Relaxed structures from a DFT study of the reaction O-TaCl4* + Si2H6 → O-TaHCl3* + SiH2(SiH3)Cl (ligand swap with a co-reactant; following O-H* + TaCl5 → O-TaCl4* + HCl; the grafted Ta is bonded to one O and one OH of the surface) on α-cristobalite SiO2(101) with 4.9 single silanols per nm²

They can include metastable forms and reference structures, such as a clean host or a free molecule. Learned potentials proposed many of the starting structures, and made any amorphous part.

A slab (Cl4H21O64Si34Ta), relaxed in r2SCAN+rVV10 with the first 40 atoms held:
124
Lattice="12.8567 0 0 -2.0524 12.6918 0 0 0 27.5" pbc="T T F"
H 7.08 2.814 6
H 3.353 5.987 6
H -0.375 9.16 6
H 8.755 12.333 6
H 1.73 0.184 6.474
H 10.859 3.357 6.474
H 7.132 6.53 6.474
H 3.405 9.703 6.474
O 5.86 1.102 7.332
O 2.133 4.275 7.332
O 11.262 7.448 7.332
O 7.535 10.621 7.332
Si 6.589 2.542 7.355
Si 2.862 5.715 7.355
Si -0.866 8.888 7.355
Si 8.264 12.061 7.355
Si 2.254 0.295 7.843
O 9.267 0.518 7.773
Si 11.383 3.467 7.843
O 5.539 3.691 7.773
Si 7.656 6.64 7.843
O 1.812 6.864 7.773
Si 3.929 9.813 7.843
O 10.941 10.037 7.773
O 0 2.816 7.898
O 9.129 5.989 7.898
O 5.402 9.162 7.898
O 1.675 12.335 7.898
Si 5.232 0.017 8.345
O 2.383 1.84 8.29
Si 1.505 3.19 8.345
O 11.512 5.013 8.29
Si 10.634 6.363 8.345
O 7.785 8.186 8.29
Si 6.907 9.536 8.345
O 4.058 11.358 8.29
O 7.806 2.577 8.414
O 4.078 5.75 8.414
O 0.351 8.923 8.414
O 9.481 12.096 8.414
Si 1.647 8.063 8.847
Si 9.104 1.717 8.861
O 10.407 2.672 8.865
Si 5.377 4.894 8.857
O 6.682 5.846 8.864
O 2.952 9.019 8.865
Si 10.786 11.238 8.854
O -0.776 12.202 8.86
O 5.21 0.667 9.824
O 1.511 3.85 9.811
O 10.627 6.998 9.827
O 6.986 10.175 9.819
O 1.421 7.476 10.332
O 8.9 1.154 10.369
O 5.177 4.359 10.371
O 10.667 10.653 10.356
O 0.007 2.228 11.227
Si 0.811 3.634 11.242
O 5.494 8.504 11.184
Si 6.298 9.908 11.242
Si 4.552 0.464 11.278
O 9.206 5.335 11.283
Si 9.967 6.768 11.279
O 1.68 11.76 11.301
O 5.256 11.117 11.516
O -0.192 4.854 11.563
O 8.944 7.976 11.612
O 3.584 1.692 11.654
Si 9.359 1.341 11.917
Si 5.634 4.578 11.913
Si 1.903 7.704 11.858
Si 11.084 10.922 11.902
O 3.379 7.084 12.063
O 10.842 0.765 12.158
O 7.097 3.958 12.157
O 2.038 9.283 12.177
O -1.673 12.503 12.203
O 9.427 2.899 12.326
O 5.751 6.141 12.316
Si 4.909 7.514 12.325
O -0.314 10.336 12.29
O 5.76 0.415 12.355
Si 12.388 1.172 12.37
O 1.972 3.663 12.361
Si 8.647 4.311 12.42
O 11.137 6.823 12.392
O 7.404 9.923 12.414
Si 1.254 10.666 12.418
Si -0.409 5.948 12.745
Si 4.998 12.211 12.666
Si 3.292 2.833 12.777
O 0.87 6.939 12.835
Si 8.767 9.104 12.771
O 9.989 10.161 12.806
O 8.328 0.483 12.85
O 4.57 3.818 12.865
O 5.112 8.356 13.712
O -0.228 1.849 13.829
O 8.835 5.002 13.878
O 1.731 11.273 13.869
H 5.007 10.387 14
O 4.591 11.274 14.004
O -0.75 5.203 14.147
H 0.665 1.772 14.195
O 2.867 2.188 14.201
H 9.736 5.048 14.226
O 8.676 8.434 14.235
H -0.372 4.331 14.306
H 8.39 7.518 14.311
H 4.541 8.137 14.461
H 3.547 1.737 14.723
H -1.164 8.324 14.738
H -1.442 11.81 15.007
Cl 2.568 8.895 15.373
Cl 5.384 0.857 15.453
H 9.142 11.141 15.451
Ta 2.781 11.254 15.461
Si 10.541 11.041 15.936
Si 11.304 8.83 16.077
H 10.28 7.937 16.672
H -0.35 8.791 16.95
Cl 1.112 11.561 16.95
Cl 4.512 10.858 16.967
H 10.621 11.696 17.268

A slab (Cl4H21O64Si34Ta), relaxed in r2SCAN+rVV10 with the first 40 atoms held:
124
Lattice="12.8567 0 0 -2.0524 12.6918 0 0 0 27.5" pbc="T T F"
H 7.08 2.814 6
H 3.353 5.987 6
H -0.375 9.16 6
H 8.755 12.333 6
H 1.73 0.184 6.474
H 10.859 3.357 6.474
H 7.132 6.53 6.474
H 3.405 9.703 6.474
O 5.86 1.102 7.332
O 2.133 4.275 7.332
O 11.262 7.448 7.332
O 7.535 10.621 7.332
Si 6.589 2.542 7.355
Si 2.862 5.715 7.355
Si -0.866 8.888 7.355
Si 8.264 12.061 7.355
Si 2.254 0.295 7.843
O 9.267 0.518 7.773
Si 11.383 3.467 7.843
O 5.539 3.691 7.773
Si 7.656 6.64 7.843
O 1.812 6.864 7.773
Si 3.929 9.813 7.843
O 10.941 10.037 7.773
O 0 2.816 7.898
O 9.129 5.989 7.898
O 5.402 9.162 7.898
O 1.675 12.335 7.898
Si 5.232 0.017 8.345
O 2.383 1.84 8.29
Si 1.505 3.19 8.345
O 11.512 5.013 8.29
Si 10.634 6.363 8.345
O 7.785 8.186 8.29
Si 6.907 9.536 8.345
O 4.058 11.358 8.29
O 7.806 2.577 8.414
O 4.078 5.75 8.414
O 0.351 8.923 8.414
O 9.481 12.096 8.414
Si 1.647 8.063 8.846
Si 9.104 1.716 8.861
O 10.406 2.672 8.865
Si 5.378 4.894 8.856
O 6.681 5.847 8.864
O 2.951 9.019 8.865
Si 10.786 11.238 8.855
O -0.775 12.201 8.86
O 5.219 0.672 9.822
O 1.509 3.851 9.81
O 10.618 6.995 9.83
O 6.98 10.181 9.817
O 1.427 7.465 10.328
O 8.905 1.139 10.363
O 5.181 4.353 10.367
O 10.659 10.661 10.359
O 0.008 2.226 11.228
Si 0.807 3.634 11.24
O 5.506 8.496 11.178
Si 6.299 9.908 11.243
Si 4.554 0.464 11.272
O 9.207 5.347 11.313
Si 9.97 6.78 11.293
O 1.683 11.759 11.275
O 5.246 11.106 11.527
O 3.58 1.688 11.647
O -0.193 4.856 11.562
O 8.955 7.992 11.631
Si 9.364 1.333 11.91
Si 5.643 4.568 11.907
Si 1.914 7.7 11.851
Si 11.084 10.923 11.904
O 3.391 7.084 12.06
O 10.847 0.756 12.16
O 7.103 3.945 12.156
O 2.048 9.282 12.152
O -1.662 12.502 12.218
O 9.436 2.892 12.301
O 5.759 6.13 12.312
Si 4.923 7.507 12.318
O -0.31 10.329 12.268
O 5.754 0.411 12.359
Si 12.392 1.17 12.373
O 1.971 3.665 12.355
Si 8.652 4.3 12.43
O 11.151 6.835 12.394
O 7.406 9.93 12.413
Si 1.258 10.662 12.387
Si -0.4 5.953 12.743
Si 4.995 12.21 12.671
O 8.328 0.481 12.844
Si 3.289 2.832 12.766
O 0.883 6.939 12.831
Si 8.771 9.122 12.791
O 9.997 10.173 12.821
O 4.571 3.812 12.854
O 5.142 8.349 13.704
O -0.221 1.848 13.831
O 1.733 11.271 13.837
O 8.834 4.944 13.906
H 5.017 10.409 14.028
O 4.592 11.29 14.023
O -0.738 5.214 14.149
H 0.685 1.812 14.172
O 2.861 2.19 14.191
H 9.736 5.08 14.224
H -0.353 4.348 14.319
O 8.686 8.479 14.266
H 8.107 7.727 14.415
H 4.581 8.123 14.459
H 3.534 1.728 14.713
H 2.919 5.461 14.942
H 6.296 3.904 15.122
Cl 2.589 8.884 15.326
H 6.387 6.304 15.352
Cl 5.33 0.849 15.484
Ta 2.739 11.243 15.451
Si 5.905 5.044 15.982
Si 3.579 5.148 16.241
H 3.052 3.854 16.742
Cl 0.998 11.497 16.866
Cl 4.429 10.867 17.011
H 3.231 6.215 17.213
H 6.562 4.907 17.305

A slab (Cl4H21O64Si34Ta), relaxed in r2SCAN+rVV10 with the first 40 atoms held:
124
Lattice="12.8567 0 0 -2.0524 12.6918 0 0 0 27.5" pbc="T T F"
H 7.08 2.814 6
H 3.353 5.987 6
H -0.375 9.16 6
H 8.755 12.333 6
H 1.73 0.184 6.474
H 10.859 3.357 6.474
H 7.132 6.53 6.474
H 3.405 9.703 6.474
O 5.86 1.102 7.332
O 2.133 4.275 7.332
O 11.262 7.448 7.332
O 7.535 10.621 7.332
Si 6.589 2.542 7.355
Si 2.862 5.715 7.355
Si -0.866 8.888 7.355
Si 8.264 12.061 7.355
Si 2.254 0.295 7.843
O 9.267 0.518 7.773
Si 11.383 3.467 7.843
O 5.539 3.691 7.773
Si 7.656 6.64 7.843
O 1.812 6.864 7.773
Si 3.929 9.813 7.843
O 10.941 10.037 7.773
O 0 2.816 7.898
O 9.129 5.989 7.898
O 5.402 9.162 7.898
O 1.675 12.335 7.898
Si 5.232 0.017 8.345
O 2.383 1.84 8.29
Si 1.505 3.19 8.345
O 11.512 5.013 8.29
Si 10.634 6.363 8.345
O 7.785 8.186 8.29
Si 6.907 9.536 8.345
O 4.058 11.358 8.29
O 7.806 2.577 8.414
O 4.078 5.75 8.414
O 0.351 8.923 8.414
O 9.481 12.096 8.414
Si 1.65 8.063 8.846
Si 9.104 1.717 8.86
O 10.407 2.673 8.865
Si 5.375 4.893 8.854
O 6.681 5.844 8.865
O 2.951 9.022 8.864
Si 10.786 11.239 8.854
O -0.775 12.201 8.86
O 5.224 0.674 9.822
O 1.512 3.855 9.808
O 10.615 6.989 9.835
O 6.978 10.179 9.818
O 1.45 7.46 10.328
O 8.912 1.147 10.366
O 5.15 4.337 10.354
O 10.661 10.66 10.359
O 0.026 2.227 11.231
Si 0.82 3.639 11.242
O 5.521 8.494 11.2
Si 6.303 9.91 11.247
Si 4.562 0.466 11.274
O 9.209 5.351 11.337
Si 9.978 6.778 11.304
O 1.695 11.76 11.275
O 5.251 11.109 11.532
O -0.183 4.855 11.571
O 8.97 7.998 11.644
O 3.585 1.685 11.653
Si 9.379 1.34 11.911
Si 5.645 4.542 11.884
Si 1.938 7.7 11.85
Si -1.755 10.924 11.899
O 7.104 3.895 12.074
O 3.413 7.085 12.081
O 2.071 9.284 12.141
O 10.862 0.759 12.156
O -1.646 12.502 12.214
O 9.454 2.897 12.316
O 5.787 6.104 12.274
Si 4.955 7.482 12.33
O -0.294 10.324 12.256
O 5.761 0.414 12.364
Si 12.407 1.169 12.372
O 1.991 3.674 12.351
Si 8.63 4.286 12.423
O 11.165 6.831 12.399
O 7.417 9.945 12.412
Si 1.273 10.657 12.38
Si 5.007 12.22 12.67
O 8.342 0.485 12.843
Si 3.299 2.832 12.771
Si -0.381 5.957 12.751
O 0.899 6.949 12.826
Si 8.783 9.14 12.789
O 10.019 10.175 12.826
O 4.59 3.8 12.862
O 5.215 8.263 13.743
O -0.206 1.841 13.833
O 1.745 11.258 13.836
O 8.693 4.915 13.911
O 4.61 11.317 14.035
H 5.112 10.485 14.113
H 0.702 1.811 14.169
O 2.854 2.195 14.193
O -0.673 5.228 14.168
H -0.342 4.335 14.307
H 9.545 5.027 14.346
O 8.685 8.517 14.275
H 7.958 7.921 14.474
H 4.587 8.103 14.461
H 3.522 1.733 14.722
H -1.155 8.275 14.732
Cl 2.62 8.861 15.298
Cl 5.294 0.833 15.516
Ta 2.743 11.223 15.453
Si 11.415 8.403 16.181
H 10.283 5.427 16.347
H 10.847 9.749 16.441
H 8.544 7.043 16.714
H -0.153 8.297 16.919
Cl 1.005 11.425 16.876
Si 9.973 6.739 16.974
Cl 4.448 10.848 16.999
H 10.149 6.584 18.441

A slab (Cl4H21O64Si34Ta), relaxed in r2SCAN+rVV10 with the first 40 atoms held:
124
Lattice="12.8567 0 0 -2.0524 12.6918 0 0 0 27.5" pbc="T T F"
H 7.08 2.814 6
H 3.353 5.987 6
H -0.375 9.16 6
H 8.755 12.333 6
H 1.73 0.184 6.474
H 10.859 3.357 6.474
H 7.132 6.53 6.474
H 3.405 9.703 6.474
O 5.86 1.102 7.332
O 2.133 4.275 7.332
O 11.262 7.448 7.332
O 7.535 10.621 7.332
Si 6.589 2.542 7.355
Si 2.862 5.715 7.355
Si -0.866 8.888 7.355
Si 8.264 12.061 7.355
Si 2.254 0.294 7.843
O 9.266 0.518 7.774
Si 11.383 3.467 7.843
O 5.539 3.691 7.774
Si 7.656 6.64 7.843
O 1.812 6.864 7.774
Si 3.929 9.813 7.843
O 10.942 10.037 7.774
O 0 2.816 7.898
O 9.129 5.989 7.898
O 5.402 9.162 7.898
O 1.675 12.335 7.898
Si 5.232 0.017 8.345
O 2.383 1.84 8.29
Si 1.505 3.19 8.345
O 11.512 5.013 8.29
Si 10.634 6.363 8.345
O 7.785 8.186 8.29
Si 6.907 9.536 8.345
O 4.058 11.358 8.29
O 7.806 2.577 8.414
O 4.078 5.75 8.414
O 0.351 8.923 8.414
O 9.48 12.096 8.414
Si 1.652 8.062 8.849
Si 9.107 1.718 8.856
O 10.407 2.675 8.865
Si 5.375 4.889 8.85
O 6.678 5.845 8.864
O 2.949 9.027 8.862
Si 10.787 11.238 8.856
O -0.777 12.203 8.86
O 5.223 0.691 9.815
O 1.495 3.861 9.806
O 10.613 7.007 9.827
O 6.928 10.194 9.815
O 5.165 4.281 10.332
O 1.489 7.459 10.337
O 8.933 1.135 10.359
O 10.678 10.654 10.361
Si 0.806 3.691 11.249
Si 4.54 0.519 11.26
O 0.005 2.285 11.283
O 9.171 5.425 11.341
Si 9.959 6.839 11.294
O 5.466 8.572 11.266
Si 6.266 9.974 11.263
O 1.671 11.813 11.274
O 3.564 1.745 11.621
O -0.183 4.924 11.563
O 8.964 8.073 11.613
O 5.232 11.193 11.556
Si 9.401 1.39 11.893
Si 5.662 4.539 11.853
Si 1.959 7.73 11.864
Si -1.75 10.943 11.901
O 7.115 3.892 12.091
O 5.814 6.117 12.127
O 2.077 9.325 12.111
O 10.861 0.785 12.2
O 9.499 2.961 12.215
O 3.423 7.128 12.17
O -1.648 12.528 12.174
O 1.988 3.746 12.347
O -0.286 10.364 12.294
O 5.726 0.482 12.365
Si 12.412 1.19 12.399
Si 8.64 4.32 12.407
O 11.146 6.894 12.392
Si 4.988 7.476 12.365
O 7.422 10.037 12.382
Si 1.284 10.694 12.371
Si -0.397 6.025 12.74
Si 4.999 12.329 12.669
O 8.33 0.597 12.843
Si 3.292 2.887 12.751
O 0.888 7.01 12.832
Si 8.76 9.197 12.775
O 10.026 10.2 12.835
O 4.594 3.839 12.851
O 5.393 8.037 13.833
O 1.807 11.287 13.822
O -0.18 1.794 13.883
O 8.739 4.885 13.917
O 4.651 11.533 14.111
H 0.745 1.82 14.172
O 2.835 2.234 14.162
O -0.733 5.309 14.156
O 8.591 8.551 14.243
H 9.606 5.118 14.267
H -0.236 4.53 14.42
H 7.737 8.145 14.433
H 4.688 8.253 14.459
H 5.436 11.297 14.641
H 3.494 1.775 14.706
H 9.863 2.206 14.869
H 7.198 11.191 14.913
H 9.5 11.737 15.238
Cl 2.772 8.902 15.263
Ta 2.775 11.264 15.444
Cl 5.14 0.9 15.66
Si 8.15 11.878 15.835
Si 9.613 1.432 16.107
H 8.175 1.537 16.463
Cl 1.022 11.291 16.868
Cl 4.526 10.961 16.988
H 8.095 11.154 17.128
H 10.426 2.016 17.204

A slab (Cl4H15O64Si32Ta), relaxed in r2SCAN+rVV10 with the first 40 atoms held:
116
Lattice="12.8567 0 0 -2.0524 12.6918 0 0 0 27.5" pbc="T T F"
H 7.08 2.814 6
H 3.353 5.987 6
H -0.375 9.16 6
H 8.755 12.333 6
H 1.73 0.184 6.474
H 10.859 3.357 6.474
H 7.132 6.53 6.474
H 3.405 9.703 6.474
O 5.86 1.102 7.332
O 2.133 4.275 7.332
O 11.262 7.448 7.332
O 7.535 10.621 7.332
Si 6.589 2.542 7.355
Si 2.862 5.715 7.355
Si -0.866 8.888 7.355
Si 8.264 12.061 7.355
Si 2.254 0.294 7.843
O 9.266 0.518 7.774
Si 11.383 3.467 7.843
O 5.539 3.691 7.774
Si 7.656 6.64 7.843
O 1.812 6.864 7.774
Si 3.929 9.813 7.843
O 10.942 10.037 7.774
O 0 2.816 7.898
O 9.129 5.989 7.898
O 5.402 9.162 7.898
O 1.675 12.335 7.898
Si 5.232 0.017 8.345
O 2.383 1.84 8.29
Si 1.505 3.19 8.345
O 11.512 5.013 8.29
Si 10.634 6.363 8.345
O 7.785 8.186 8.29
Si 6.907 9.536 8.345
O 4.058 11.358 8.29
O 7.806 2.577 8.414
O 4.078 5.75 8.414
O 0.351 8.923 8.414
O 9.48 12.096 8.414
Si 1.653 8.063 8.847
Si 9.106 1.718 8.856
O 10.407 2.674 8.864
Si 5.375 4.889 8.85
O 6.678 5.846 8.865
O 2.95 9.027 8.863
Si 10.786 11.238 8.856
O -0.776 12.202 8.86
O 5.224 0.686 9.817
O 1.501 3.864 9.804
O 10.61 7.005 9.827
O 6.936 10.19 9.817
O 5.166 4.284 10.332
O 1.486 7.458 10.334
O 8.923 1.141 10.36
O 10.673 10.654 10.361
Si 0.811 3.687 11.245
Si 4.544 0.514 11.263
O 0.013 2.279 11.264
O 9.176 5.419 11.349
Si 9.959 6.837 11.297
O 5.471 8.567 11.264
Si 6.27 9.97 11.263
O 1.672 11.81 11.277
O 5.233 11.188 11.545
O 3.569 1.741 11.621
O -0.18 4.918 11.562
O 8.967 8.073 11.618
Si 9.4 1.384 11.893
Si 5.663 4.539 11.853
Si 1.957 7.727 11.86
Si -1.755 10.943 11.901
O 7.116 3.892 12.094
O 5.814 6.116 12.134
O 2.074 9.323 12.106
O 10.866 0.781 12.172
O 9.494 2.95 12.241
O 3.422 7.124 12.159
O -1.643 12.528 12.172
O 1.99 3.737 12.346
O -0.292 10.357 12.286
O 5.731 0.474 12.369
Si 12.413 1.19 12.383
Si 8.641 4.316 12.416
O 11.15 6.891 12.389
Si 4.986 7.475 12.363
O 7.417 10.035 12.393
Si 1.277 10.688 12.368
Si -0.395 6.019 12.739
Si 5.004 12.318 12.664
O 8.339 0.577 12.842
Si 3.295 2.882 12.752
O 4.594 3.838 12.85
O 0.889 7.005 12.828
Si 8.759 9.197 12.781
O 10.019 10.208 12.838
O 5.376 8.047 13.831
O 1.793 11.276 13.824
O -0.189 1.809 13.862
O 8.735 4.888 13.923
O 4.644 11.506 14.095
H 0.731 1.822 14.166
O 2.845 2.229 14.165
O -0.731 5.303 14.155
O 8.591 8.548 14.247
H 9.601 5.13 14.271
H -0.257 4.504 14.401
H 7.747 8.12 14.431
H 4.665 8.224 14.462
H 5.397 11.226 14.636
H 3.504 1.768 14.707
Cl 2.73 8.866 15.246
Ta 2.756 11.226 15.446
Cl 5.141 0.858 15.674
Cl 4.543 10.883 16.942
Cl 1.024 11.252 16.889

A slab (Cl3H16O64Si32Ta), relaxed in r2SCAN+rVV10 with the first 40 atoms held:
116
Lattice="12.8567 0 0 -2.0524 12.6918 0 0 0 27.5" pbc="T T F"
H 7.08 2.814 6
H 3.353 5.987 6
H -0.375 9.16 6
H 8.755 12.333 6
H 1.73 0.184 6.474
H 10.859 3.357 6.474
H 7.132 6.53 6.474
H 3.405 9.703 6.474
O 5.86 1.102 7.332
O 2.133 4.275 7.332
O 11.262 7.448 7.332
O 7.535 10.621 7.332
Si 6.589 2.542 7.355
Si 2.862 5.715 7.355
Si -0.866 8.888 7.355
Si 8.264 12.061 7.355
Si 2.254 0.295 7.843
O 9.267 0.518 7.773
Si 11.383 3.467 7.843
O 5.539 3.691 7.773
Si 7.656 6.64 7.843
O 1.812 6.864 7.773
Si 3.929 9.813 7.843
O 10.941 10.037 7.773
O 0 2.816 7.898
O 9.129 5.989 7.898
O 5.402 9.162 7.898
O 1.675 12.335 7.898
Si 5.232 0.017 8.345
O 2.383 1.84 8.29
Si 1.505 3.19 8.345
O 11.512 5.013 8.29
Si 10.634 6.363 8.345
O 7.785 8.186 8.29
Si 6.907 9.536 8.345
O 4.058 11.358 8.29
O 7.806 2.577 8.414
O 4.078 5.75 8.414
O 0.351 8.923 8.414
O 9.481 12.096 8.414
Si 1.651 8.062 8.85
Si 9.105 1.718 8.858
O 10.407 2.674 8.865
Si 5.378 4.894 8.855
O 6.681 5.848 8.862
O 2.95 9.024 8.863
Si 10.782 11.238 8.856
O -0.775 12.196 8.862
O 5.215 0.665 9.826
O 1.508 3.842 9.816
O 10.647 7.004 9.824
O 6.951 10.194 9.812
O 1.469 7.457 10.336
O 8.909 1.156 10.365
O 5.19 4.343 10.363
O 10.613 10.664 10.359
O 0.028 2.209 11.248
O 5.439 8.544 11.181
Si 6.247 9.946 11.232
Si 4.539 0.476 11.276
Si 0.815 3.626 11.251
O 9.191 5.353 11.256
Si 9.968 6.777 11.264
O 1.648 11.782 11.284
O 5.226 11.161 11.536
O 3.579 1.719 11.631
O -0.197 4.845 11.566
O 8.947 7.99 11.579
Si 9.362 1.362 11.911
Si 5.648 4.586 11.9
Si 1.92 7.718 11.87
Si 11.043 10.897 11.907
O 10.838 0.776 12.175
O 7.11 3.967 12.171
O 3.397 7.142 12.163
O 2.018 9.302 12.153
O -0.349 10.298 12.226
O 9.453 2.925 12.297
O 5.779 6.157 12.256
O -1.704 12.469 12.252
O 5.727 0.441 12.376
Si 12.388 1.161 12.392
O 1.974 3.675 12.373
Si 8.661 4.327 12.403
O 11.124 6.821 12.396
Si 4.946 7.532 12.356
O 7.382 9.963 12.382
Si 1.21 10.672 12.382
Si -0.41 5.952 12.735
Si 8.71 9.103 12.736
Si 4.982 12.258 12.695
O 8.31 0.541 12.846
Si 3.305 2.848 12.771
O 0.863 6.95 12.823
O 9.968 10.114 12.83
O 4.578 3.842 12.856
O -0.218 1.84 13.85
O 5.214 8.284 13.78
O 1.615 11.277 13.841
O 8.902 5.024 13.856
O -0.752 5.218 14.145
O 8.357 8.369 14.144
H 4.951 10.458 14.054
O 4.627 11.377 14.065
H 0.688 1.797 14.19
O 2.905 2.191 14.195
H 9.803 4.97 14.204
H 6.1 8.185 14.158
H -0.34 4.366 14.327
H 8.728 7.495 14.306
H 3.588 1.737 14.712
H 3.117 9.653 14.743
Ta 2.666 11.184 15.43
Cl 5.326 0.768 15.603
Cl 0.862 10.786 16.735
Cl 4.187 10.453 17.017

A slab (Cl3H16O64Si32Ta), relaxed in r2SCAN+rVV10 with the first 40 atoms held:
116
Lattice="12.8567 0 0 -2.0524 12.6918 0 0 0 27.5" pbc="T T F"
H 7.08 2.814 6
H 3.353 5.987 6
H -0.375 9.16 6
H 8.755 12.333 6
H 1.73 0.184 6.474
H 10.859 3.357 6.474
H 7.132 6.53 6.474
H 3.405 9.703 6.474
O 5.86 1.102 7.332
O 2.133 4.275 7.332
O 11.262 7.448 7.332
O 7.535 10.621 7.332
Si 6.589 2.542 7.355
Si 2.862 5.715 7.355
Si -0.866 8.888 7.355
Si 8.264 12.061 7.355
Si 2.254 0.295 7.843
O 9.267 0.518 7.773
Si 11.383 3.467 7.843
O 5.539 3.691 7.773
Si 7.656 6.64 7.843
O 1.812 6.864 7.773
Si 3.929 9.813 7.843
O 10.941 10.037 7.773
O 0 2.816 7.898
O 9.129 5.989 7.898
O 5.402 9.162 7.898
O 1.675 12.335 7.898
Si 5.232 0.017 8.345
O 2.383 1.84 8.29
Si 1.505 3.19 8.345
O 11.512 5.013 8.29
Si 10.634 6.363 8.345
O 7.785 8.186 8.29
Si 6.907 9.536 8.345
O 4.058 11.358 8.29
O 7.806 2.577 8.414
O 4.078 5.75 8.414
O 0.351 8.923 8.414
O 9.481 12.096 8.414
Si 9.105 1.72 8.849
Si 5.381 4.894 8.85
Si 10.774 11.238 8.848
O 10.408 2.673 8.863
O 6.681 5.85 8.862
Si 1.65 8.064 8.853
O 2.95 9.024 8.865
O -0.772 12.185 8.868
O 5.242 0.621 9.844
O 1.541 3.807 9.835
O 10.677 7.014 9.818
O 6.929 10.189 9.818
O 8.898 1.147 10.342
O 5.212 4.32 10.35
O 10.521 10.671 10.339
O 1.468 7.484 10.352
O 9.272 5.304 11.212
O 5.481 8.52 11.218
Si 4.628 0.418 11.321
O 0.129 2.12 11.269
Si 0.904 3.541 11.291
Si 10.027 6.734 11.262
Si 6.275 9.932 11.266
O 1.754 11.707 11.354
O -0.124 4.742 11.628
O 8.984 7.914 11.614
O 5.262 11.13 11.636
O 3.633 1.641 11.659
Si 9.429 1.335 11.86
Si 5.728 4.551 11.869
Si 1.959 7.665 11.885
Si 11.04 10.822 11.86
O 10.896 0.687 12.02
O -0.343 10.165 11.965
O 7.194 3.923 12.102
O 3.44 7.075 12.111
O 5.848 6.118 12.231
O 9.576 2.896 12.252
O 2.052 9.237 12.276
Si 1.165 10.573 12.329
O -1.653 12.368 12.304
O 5.804 0.417 12.426
Si 12.425 1.065 12.37
O 2.067 3.573 12.415
Si 8.745 4.275 12.356
O 11.194 6.756 12.382
Si 4.983 7.475 12.357
O 7.449 9.922 12.377
O 8.392 0.579 12.834
Si 3.426 2.783 12.795
O 4.683 3.798 12.842
Si -0.355 5.88 12.757
O 0.924 6.87 12.838
Si 8.748 9.041 12.754
O 10.034 10.022 12.839
Si 5.083 12.256 12.794
O -0.272 1.766 13.827
O 8.961 4.972 13.815
O 5.176 8.158 13.821
O 1.21 11.15 13.865
H 9.858 4.918 14.173
O -0.718 5.183 14.182
H 6.076 8.165 14.174
O 8.385 8.327 14.17
O 3.201 2.113 14.253
H 8.732 7.441 14.322
H 4.817 10.633 14.331
O 4.895 11.589 14.251
H -0.3 4.338 14.381
H 0.276 1.31 14.478
H 3.929 2.089 14.879
Ta 1.31 11.337 15.696
Cl 2.841 9.658 16.037
Cl -0.745 12.395 15.967
H 0.389 10.183 16.592
Cl 4.58 0.289 16.725
